Relaxed structures: P-3m1 TiSe2(0001) on F-43m ZnSe(100)

15 cells of TiSe2(0001) on 10 of ZnSe(100), with [7-5-20] along [02-1]; the film is strained by +0.7% and −3.1% in the plane and +1.4% along its normal. The learned potential PET-MAD placed the film on the substrate, for up to three pairs of terminations. DFT then relaxed up to 6 Å on each side of the interface, with the rest of the substrate held and the rest of the film rigid, and the same atoms of each slab alone.

The interface (130 Se, 30 Ti and 70 Zn atoms), relaxed in r2SCAN+rVV10:
230
Lattice="-3.9914 11.9743 0 -11.9743 -3.9914 0 0 0 43.2" pbc="T T F"
Zn -9.984 -1.989 6.873
Zn -5.993 2.002 6.873
Zn -9.984 5.994 6.873
Zn -2.001 5.994 6.873
Zn -5.993 9.985 6.873
Se -12.221 -1.995 6.997
Se -7.745 -1.995 6.992
Se -11.737 1.996 6.992
Se -8.229 1.996 6.997
Se -3.754 1.996 6.992
Se -12.221 5.988 6.997
Se -7.745 5.988 6.992
Se -4.238 5.988 6.997
Se -8.229 9.979 6.997
Se -3.754 9.979 6.992
Zn -11.979 0.002 8.46
Zn -7.986 -0.001 8.459
Zn -3.996 0.002 8.46
Zn -0.004 -0.001 8.459
Zn -11.978 3.991 8.459
Zn -7.988 3.993 8.46
Zn -3.995 3.991 8.459
Zn -11.979 7.985 8.46
Zn -7.986 7.982 8.459
Zn -3.996 7.985 8.46
Se -9.984 -0.011 9.888
Se -5.991 0.011 9.889
Se -2.001 -0.011 9.888
Se -13.975 3.98 9.888
Se -9.983 4.002 9.889
Se -5.992 3.98 9.888
Se -2 4.002 9.889
Se -13.974 7.994 9.889
Se -9.984 7.972 9.888
Se -5.991 7.994 9.889
Zn -9.979 -1.996 11.3
Zn -5.987 -1.996 11.3
Zn -9.979 1.996 11.3
Zn -5.987 1.996 11.3
Zn -1.996 1.996 11.3
Zn -13.97 5.987 11.3
Zn -9.979 5.987 11.3
Zn -5.987 5.987 11.3
Zn -1.996 5.987 11.3
Zn -5.987 9.979 11.3
Se -11.974 -1.996 12.711
Se -7.983 -1.996 12.711
Se -11.974 1.996 12.711
Se -7.983 1.996 12.711
Se -3.991 1.996 12.711
Se -11.974 5.987 12.711
Se -7.983 5.987 12.711
Se -3.991 5.987 12.711
Se -7.983 9.978 12.711
Se -3.991 9.979 12.711
Zn -11.974 0 14.123
Zn -7.983 0 14.123
Zn -3.991 0 14.123
Zn 0 0 14.123
Zn -11.974 3.991 14.123
Zn -7.983 3.991 14.123
Zn -3.991 3.991 14.123
Zn -11.974 7.983 14.123
Zn -7.983 7.983 14.123
Zn -3.991 7.983 14.123
Se -9.979 0 15.534
Se -5.987 0 15.534
Se -1.996 0 15.534
Se -13.97 3.991 15.534
Se -9.979 3.991 15.534
Se -5.987 3.991 15.534
Se -1.996 3.991 15.534
Se -13.97 7.983 15.534
Se -9.979 7.983 15.534
Se -5.987 7.983 15.534
Zn -9.979 -1.996 16.945
Zn -5.987 -1.996 16.945
Zn -9.979 1.996 16.945
Zn -5.987 1.996 16.945
Zn -1.996 1.996 16.945
Zn -13.97 5.987 16.945
Zn -9.979 5.987 16.945
Zn -5.987 5.987 16.945
Zn -1.996 5.987 16.945
Zn -5.987 9.979 16.945
Se -11.974 -1.996 18.356
Se -7.983 -1.996 18.356
Se -11.974 1.996 18.356
Se -7.983 1.996 18.356
Se -3.991 1.996 18.356
Se -11.974 5.987 18.356
Se -7.983 5.987 18.356
Se -3.991 5.987 18.356
Se -7.983 9.978 18.356
Se -3.991 9.979 18.356
Zn -7.978 3.992 19.747
Zn -11.94 0.002 19.758
Zn -7.967 0.001 19.774
Zn -3.977 0.002 19.769
Zn -0.001 0 19.779
Zn -11.982 3.993 19.769
Zn -3.972 3.991 19.769
Zn -11.987 7.98 19.77
Zn -7.997 7.982 19.773
Zn -4.016 7.982 19.756
Se -13.998 3.988 21.142
Se -9.964 3.987 21.142
Se -5.99 3.997 21.139
Se -1.957 3.998 21.145
Se -9.961 0.016 21.179
Se -5.966 0.008 21.182
Se -1.996 -0.001 21.197
Se -13.971 7.984 21.196
Se -9.996 7.972 21.182
Se -5.997 7.976 21.171
Zn -9.956 -1.971 22.604
Zn -5.988 -1.997 22.594
Zn -13.956 2 22.569
Zn -9.961 2.026 22.601
Zn -5.975 2.034 22.584
Zn -1.935 2.031 22.59
Zn -9.97 5.947 22.589
Zn -14.025 5.952 22.59
Zn -5.987 5.969 22.585
Zn -6.015 9.955 22.607
Se -7.957 1.824 24.032
Se -11.97 2.266 23.997
Se -3.955 2.277 23.998
Se -12.003 5.71 23.994
Se -3.974 5.72 23.983
Se -7.981 6.172 24.025
Se -11.934 -2.152 24.06
Se -7.962 -1.781 24.071
Se -8.009 9.765 24.075
Se -4.033 10.132 24.06
Zn -4.001 0.04 24.331
Zn -11.973 7.946 24.321
Zn -11.871 0.069 24.629
Zn -4.094 7.911 24.621
Zn -7.912 3.999 24.79
Se -6.3 4.079 27.146
Se -11.338 0.569 27.228
Se -13.211 3.586 27.192
Se -9.741 3.836 27.155
Se -2.817 4.334 27.187
Se -4.697 7.357 27.218
Se -9.49 -2.293 27.313
Se -7.876 0.852 27.256
Se -4.419 1.119 27.288
Se -0.966 1.411 27.312
Se -15.059 6.542 27.31
Se -11.603 6.821 27.292
Se -8.155 7.08 27.275
Se -10.01 9.966 27.306
Se -6.543 10.249 27.309
Ti -13.148 1.546 28.721
Ti -9.635 1.798 28.735
Ti -11.536 4.722 28.723
Ti -8.075 5.033 28.739
Ti -4.596 5.244 28.691
Ti -6.225 2.038 28.755
Ti -2.744 2.322 28.804
Ti -9.932 7.94 28.834
Ti -6.492 8.213 28.809
Ti -2.998 8.493 28.78
Ti -11.279 -1.43 28.859
Ti -7.816 -1.141 28.851
Ti -4.353 -0.874 28.868
Ti -13.391 7.664 28.855
Ti -4.882 11.377 28.867
Se -11.462 2.69 30.242
Se -13.078 -0.46 30.322
Se -9.619 -0.195 30.337
Se -8.014 2.975 30.266
Se -4.574 3.255 30.266
Se -13.292 5.594 30.325
Se -9.859 5.856 30.295
Se -6.382 6.129 30.262
Se -2.962 6.408 30.25
Se -11.187 -3.423 30.403
Se -6.147 0.063 30.362
Se -2.684 0.325 30.384
Se -11.714 8.821 30.396
Se -8.253 9.078 30.384
Se -4.79 9.323 30.358
Se -9.54 -2.25 33.374
Se -6.081 -1.984 33.374
Se -11.403 0.677 33.374
Se -7.944 0.943 33.374
Se -4.484 1.21 33.374
Se -1.025 1.476 33.374
Se -13.265 3.604 33.374
Se -9.806 3.871 33.374
Se -6.347 4.137 33.374
Se -2.888 4.403 33.374
Se -15.128 6.532 33.374
Se -11.669 6.798 33.374
Se -8.21 7.064 33.374
Se -4.75 7.33 33.374
Se -6.613 10.257 33.374
Ti -11.317 -1.359 34.912
Ti -7.858 -1.092 34.912
Ti -4.399 -0.826 34.912
Ti -13.18 1.569 34.912
Ti -9.721 1.835 34.912
Ti -6.262 2.101 34.912
Ti -2.802 2.367 34.912
Ti -11.584 4.762 34.912
Ti -8.124 5.028 34.912
Ti -4.665 5.294 34.912
Ti -13.446 7.689 34.912
Ti -9.987 7.955 34.912
Ti -6.528 8.221 34.912
Ti -3.068 8.487 34.912
Ti -4.931 11.414 34.912
Se -11.256 -3.387 36.447
Se -13.118 -0.46 36.447
Se -9.659 -0.194 36.447
Se -6.2 0.072 36.447
Se -2.741 0.338 36.447
Se -11.522 2.733 36.447
Se -8.063 2.999 36.447
Se -4.603 3.265 36.447
Se -13.384 5.66 36.447
Se -9.925 5.926 36.447
Se -6.466 6.192 36.447
Se -3.007 6.458 36.447
Se -11.788 8.853 36.447
Se -8.329 9.119 36.447
Se -4.869 9.386 36.447

The strained slab of P-3m1 TiSe2(0001) alone (60 Se and 30 Ti atoms), relaxed in r2SCAN+rVV10:
90
Lattice="-3.9914 11.9743 0 -11.9743 -3.9914 0 0 0 22.4" pbc="T T F"
Se -9.477 -2.279 6.611
Se -11.339 0.648 6.611
Se -7.88 0.914 6.611
Se -4.421 1.181 6.611
Se -0.962 1.447 6.611
Se -13.202 3.576 6.611
Se -9.742 3.842 6.611
Se -6.283 4.108 6.611
Se -2.824 4.374 6.611
Se -15.065 6.502 6.611
Se -11.605 6.768 6.611
Se -8.146 7.035 6.611
Se -4.687 7.302 6.612
Se -10.009 9.961 6.611
Se -6.55 10.228 6.611
Ti -13.132 1.554 8.148
Ti -9.672 1.818 8.149
Ti -8.075 5.013 8.149
Ti -13.395 7.673 8.15
Ti -4.881 11.398 8.149
Ti -11.267 -1.375 8.152
Ti -7.808 -1.108 8.15
Ti -4.349 -0.843 8.15
Ti -6.212 2.085 8.15
Ti -2.75 2.35 8.151
Ti -11.533 4.744 8.151
Ti -4.616 5.276 8.15
Ti -9.937 7.94 8.15
Ti -6.476 8.204 8.15
Ti -3.018 8.472 8.152
Se -11.193 -3.416 9.681
Se -13.055 -0.489 9.681
Se -9.596 -0.223 9.681
Se -6.136 0.043 9.681
Se -2.677 0.309 9.681
Se -11.458 2.704 9.681
Se -7.999 2.97 9.68
Se -4.54 3.237 9.681
Se -13.322 5.631 9.681
Se -9.862 5.897 9.681
Se -6.403 6.163 9.681
Se -2.943 6.43 9.681
Se -11.725 8.824 9.681
Se -8.266 9.09 9.681
Se -4.807 9.356 9.682
Se -9.516 -2.256 12.671
Se -6.057 -1.99 12.671
Se -11.379 0.671 12.671
Se -7.92 0.937 12.671
Se -4.461 1.203 12.671
Se -1.001 1.469 12.671
Se -13.242 3.598 12.671
Se -9.782 3.864 12.671
Se -6.323 4.13 12.671
Se -2.864 4.396 12.671
Se -15.104 6.525 12.671
Se -11.645 6.791 12.671
Se -8.186 7.057 12.671
Se -4.727 7.323 12.671
Se -6.589 10.25 12.671
Ti -11.294 -1.365 14.209
Ti -7.834 -1.099 14.209
Ti -4.375 -0.833 14.209
Ti -13.156 1.562 14.209
Ti -9.697 1.828 14.209
Ti -6.238 2.094 14.209
Ti -2.779 2.36 14.209
Ti -11.56 4.755 14.209
Ti -8.1 5.021 14.209
Ti -4.641 5.287 14.209
Ti -13.422 7.682 14.209
Ti -9.963 7.948 14.209
Ti -6.504 8.214 14.209
Ti -3.045 8.48 14.209
Ti -4.907 11.407 14.209
Se -11.232 -3.394 15.744
Se -13.095 -0.467 15.744
Se -9.635 -0.201 15.744
Se -6.176 0.065 15.744
Se -2.717 0.332 15.744
Se -11.498 2.726 15.744
Se -8.039 2.992 15.744
Se -4.58 3.259 15.744
Se -13.361 5.653 15.744
Se -9.901 5.92 15.744
Se -6.442 6.186 15.744
Se -2.983 6.452 15.744
Se -11.764 8.847 15.744
Se -8.305 9.113 15.744
Se -4.846 9.379 15.744

The interface (130 Se, 30 Ti and 70 Zn atoms), relaxed in r2SCAN+rVV10:
230
Lattice="-3.9914 11.9743 0 -11.9743 -3.9914 0 0 0 46.08" pbc="T T F"
Se -11.984 -1.998 6.833
Se -7.993 1.993 6.833
Se -11.984 5.985 6.833
Se -4.001 5.985 6.833
Se -7.993 9.976 6.833
Zn -11.977 -3.499 8.559
Zn -11.975 -0.492 8.555
Zn -3.992 -0.492 8.555
Zn -7.986 0.492 8.559
Zn -7.983 3.499 8.555
Zn -11.977 4.484 8.559
Zn -3.995 4.484 8.559
Zn -11.975 7.49 8.555
Zn -3.992 7.49 8.555
Zn -7.986 8.475 8.559
Se -9.984 0.002 9.879
Se -5.989 0.002 9.876
Se -2.001 0.002 9.879
Se -13.975 3.994 9.879
Se -9.98 3.993 9.876
Se -5.992 3.994 9.879
Se -1.997 3.993 9.876
Se -13.972 7.984 9.876
Se -9.984 7.985 9.879
Se -5.989 7.984 9.876
Zn -9.957 -1.994 11.306
Zn -6.007 -1.992 11.308
Zn -13.948 1.998 11.306
Zn -9.999 1.999 11.308
Zn -5.965 1.998 11.306
Zn -2.016 1.999 11.308
Zn -13.99 5.99 11.308
Zn -9.957 5.989 11.306
Zn -6.007 5.99 11.308
Zn -5.965 9.981 11.306
Se -11.974 -1.996 12.713
Se -7.983 -1.996 12.713
Se -11.974 1.996 12.713
Se -7.983 1.996 12.713
Se -3.991 1.996 12.713
Se -11.974 5.987 12.713
Se -7.983 5.987 12.713
Se -3.991 5.987 12.713
Se -7.983 9.978 12.713
Se -3.991 9.979 12.713
Zn -11.974 0 14.124
Zn -7.983 0 14.124
Zn -3.991 0 14.124
Zn 0 0 14.124
Zn -11.974 3.991 14.124
Zn -7.983 3.991 14.124
Zn -3.991 3.991 14.124
Zn -11.974 7.983 14.124
Zn -7.983 7.983 14.124
Zn -3.991 7.983 14.124
Se -9.979 0 15.535
Se -5.987 0 15.535
Se -1.996 0 15.535
Se -13.97 3.991 15.535
Se -9.979 3.991 15.535
Se -5.987 3.991 15.535
Se -1.996 3.991 15.535
Se -13.97 7.983 15.535
Se -9.979 7.983 15.535
Se -5.987 7.983 15.535
Zn -9.979 -1.996 16.946
Zn -5.987 -1.996 16.946
Zn -9.979 1.996 16.946
Zn -5.987 1.996 16.946
Zn -1.996 1.996 16.946
Zn -13.97 5.987 16.946
Zn -9.979 5.987 16.946
Zn -5.987 5.987 16.946
Zn -1.996 5.987 16.946
Zn -5.987 9.979 16.946
Se -11.974 -1.996 18.357
Se -7.983 -1.996 18.357
Se -11.974 1.996 18.357
Se -7.983 1.996 18.357
Se -3.991 1.996 18.357
Se -11.974 5.987 18.357
Se -7.983 5.987 18.357
Se -3.991 5.987 18.357
Se -7.983 9.978 18.357
Se -3.991 9.979 18.357
Zn -11.974 0 19.768
Zn -7.983 0 19.768
Zn -3.991 0 19.768
Zn 0 0 19.768
Zn -11.974 3.991 19.768
Zn -7.983 3.991 19.768
Zn -3.991 3.991 19.768
Zn -11.974 7.983 19.768
Zn -7.983 7.983 19.768
Zn -3.991 7.983 19.768
Se -9.977 0 21.162
Se -5.988 0.005 21.195
Se -1.998 0 21.163
Se -13.971 3.985 21.158
Se -9.975 3.995 21.181
Se -5.985 3.987 21.163
Se -1.994 3.987 21.193
Se -13.972 7.984 21.181
Se -9.979 7.994 21.159
Se -5.987 7.983 21.183
Zn -9.977 -1.972 22.577
Zn -13.967 2.022 22.585
Zn -9.967 1.975 22.572
Zn -5.98 2.027 22.597
Zn -2.002 1.964 22.59
Zn -13.983 5.958 22.57
Zn -9.973 6.021 22.571
Zn -5.972 5.96 22.576
Zn -9.984 9.956 22.59
Zn -6.003 10.003 22.579
Se -11.969 -2.007 24.003
Se -7.993 -1.999 24.014
Se -11.958 2.003 23.995
Se -7.985 1.999 24.015
Se -3.988 1.993 24.029
Se -11.981 5.993 23.968
Se -7.972 5.996 23.981
Se -3.983 5.978 24.01
Se -7.992 9.983 24.015
Se -4.006 9.963 23.99
Zn -12.46 0.001 25.303
Zn -7.484 -0.003 25.333
Zn -4.515 -0.004 25.35
Zn -11.469 4.007 25.298
Zn -8.494 4.006 25.306
Zn -3.454 3.99 25.34
Zn -15.462 7.964 25.309
Zn -12.49 7.967 25.315
Zn -7.477 7.978 25.321
Zn -4.502 7.974 25.325
Se -9.987 4.156 27.036
Se -6.011 0.013 27.087
Se -1.945 4.032 27.066
Se -13.98 7.844 27.05
Se -5.992 7.952 27.065
Se -9.629 -2.869 30.226
Se -11.496 0.045 30.208
Se -8.039 0.312 30.213
Se -4.566 0.584 30.226
Se -1.121 0.851 30.199
Se -13.356 2.961 30.193
Se -9.895 3.216 30.245
Se -6.438 3.498 30.204
Se -2.991 3.761 30.248
Se -15.222 5.894 30.186
Se -11.765 6.157 30.181
Se -8.298 6.421 30.183
Se -4.838 6.68 30.209
Se -10.164 9.364 30.191
Se -6.71 9.63 30.201
Ti -11.425 -1.994 31.75
Ti -4.506 -1.459 31.746
Ti -11.692 4.127 31.74
Ti -8.234 4.394 31.747
Ti -13.551 7.056 31.73
Ti -10.094 7.322 31.719
Ti -6.635 7.591 31.728
Ti -3.175 7.854 31.734
Ti -5.036 10.781 31.73
Ti -7.96 -1.725 31.75
Ti -13.289 0.934 31.754
Ti -9.83 1.193 31.773
Ti -6.37 1.468 31.754
Ti -2.907 1.732 31.773
Ti -4.779 4.662 31.771
Se -9.75 -0.837 33.292
Se -6.29 -0.569 33.283
Se -2.827 -0.309 33.285
Se -11.623 2.101 33.288
Se -8.151 2.365 33.29
Se -4.702 2.626 33.297
Se -1.23 2.896 33.292
Se -13.479 5.027 33.27
Se -10.022 5.298 33.268
Se -6.569 5.565 33.283
Se -3.099 5.833 33.285
Se -15.339 7.944 33.27
Se -11.875 8.208 33.267
Se -8.424 8.476 33.265
Se -4.963 8.75 33.264
Se -9.71 -2.847 36.339
Se -11.573 0.08 36.339
Se -8.114 0.346 36.339
Se -4.655 0.612 36.339
Se -1.195 0.879 36.339
Se -13.436 3.007 36.339
Se -9.976 3.273 36.339
Se -6.517 3.54 36.339
Se -3.058 3.806 36.339
Se -11.839 6.2 36.339
Se -8.38 6.467 36.339
Se -4.921 6.733 36.339
Se -10.243 9.394 36.339
Se -6.783 9.66 36.339
Se -3.324 9.926 36.339
Ti -11.488 -1.956 37.877
Ti -8.028 -1.69 37.877
Ti -4.569 -1.423 37.877
Ti -13.35 0.971 37.877
Ti -9.891 1.237 37.877
Ti -6.432 1.504 37.877
Ti -2.973 1.77 37.877
Ti -11.754 4.164 37.877
Ti -8.294 4.431 37.877
Ti -4.835 4.697 37.877
Ti -13.616 7.092 37.877
Ti -10.157 7.358 37.877
Ti -6.698 7.624 37.877
Ti -3.239 7.89 37.877
Ti -5.101 10.817 37.877
Se -9.829 -0.791 39.412
Se -6.37 -0.525 39.412
Se -2.911 -0.259 39.412
Se -11.692 2.136 39.412
Se -8.233 2.402 39.412
Se -4.774 2.668 39.412
Se -1.314 2.934 39.412
Se -13.555 5.063 39.412
Se -10.095 5.329 39.412
Se -6.636 5.595 39.412
Se -3.177 5.861 39.412
Se -15.417 7.99 39.412
Se -11.958 8.256 39.412
Se -8.499 8.522 39.412
Se -5.04 8.788 39.412
